Relaxed point defects in AlMgV4O8 (F-43m)

Each is one defect in a periodic cell, named by the atoms that it adds and removes. Nearby atoms may have rearranged, and its site needn't be the most stable one. Unless it was free, the lattice is the bulk crystal's, which may come from another functional.

One O vacancy (Al6Mg6O47V24, net moment 1.1 μB), relaxed in r2SCAN:
83
Lattice="4.2116 4.1212 8.2425 -4.2116 8.2425 4.1212 -8.4232 -4.1212 4.1212" pbc="T T T"
O -1.038 1.004 1.001
V -3.15 3.068 3.049
O -5.26 -1.04 3.072
O -3.153 1.001 3.112
V -1.033 1.055 3.06
O -1.046 3.129 3.1
O -3.235 5.059 3.168
Al -4.206 -0.034 4.127
O -0.976 0.939 5.049
O -3.231 3.187 5.044
O -7.418 -0.998 5.119
V -7.381 0.974 5.068
O -5.266 1.022 5.14
V -5.258 3.099 5.14
O 1.039 3.113 5.108
O -5.191 5.063 5.066
O -3.137 7.237 5.105
O -7.383 3.058 5.154
V -3.156 5.174 5.157
O -1.031 5.175 5.152
Mg -2.108 2.06 6.128
Mg -6.312 6.217 6.141
Mg -6.199 -1.965 6.321
V -5.256 0.944 7.213
O -7.335 1.036 7.166
O -3.298 0.978 7.215
V 1.077 3.049 7.154
V -7.344 3.139 7.232
O -5.246 3.088 7.188
O -9.38 3.153 7.245
O -0.978 3.16 7.248
V -9.484 5.119 7.247
O -7.452 5.108 7.241
O -3.145 5.127 7.22
V -1.033 5.12 7.215
V -3.164 7.201 7.172
O -1.046 7.181 7.182
O 0.989 5.047 7.292
O -5.192 7.304 7.284
O -3.214 9.203 7.282
Al -8.412 0.043 8.22
Al -4.187 4.087 8.234
O -5.228 0.902 9.131
V -3.163 0.965 9.22
V -9.473 3.137 9.227
O -7.447 3.127 9.212
V -1.044 3.117 9.228
O 0.934 3.176 9.166
O -9.394 5.125 9.216
V -7.362 5.1 9.21
O -5.26 5.114 9.234
O -0.976 5.095 9.175
O 1.047 7.238 9.226
O -3.254 7.3 9.168
O -1.064 9.235 9.218
V -5.274 -1.076 9.277
O -3.128 3.071 9.278
V 1.072 5.19 9.291
O -7.374 7.182 9.285
V -5.265 7.194 9.278
V -3.165 9.293 9.281
Mg -6.292 2.033 10.319
Mg -2.099 6.225 10.272
O -3.164 1.057 11.297
O -7.399 5.171 11.283
V -5.281 5.183 11.284
O -3.178 9.234 11.348
V -1.062 9.301 11.289
O -1.03 11.352 11.335
V -3.155 3.131 11.39
O -5.174 3.179 11.409
O -3.236 5.103 11.352
V -7.507 7.247 11.384
O -5.31 7.229 11.351
O -0.964 7.282 11.416
Al -4.184 0.022 12.333
Al -8.422 4.119 12.304
Al -4.229 8.222 12.385
O -5.18 5.044 13.275
O -7.47 7.221 13.344
V -5.265 3.047 13.416
O -5.268 9.282 13.403
Mg -6.301 6.127 14.412
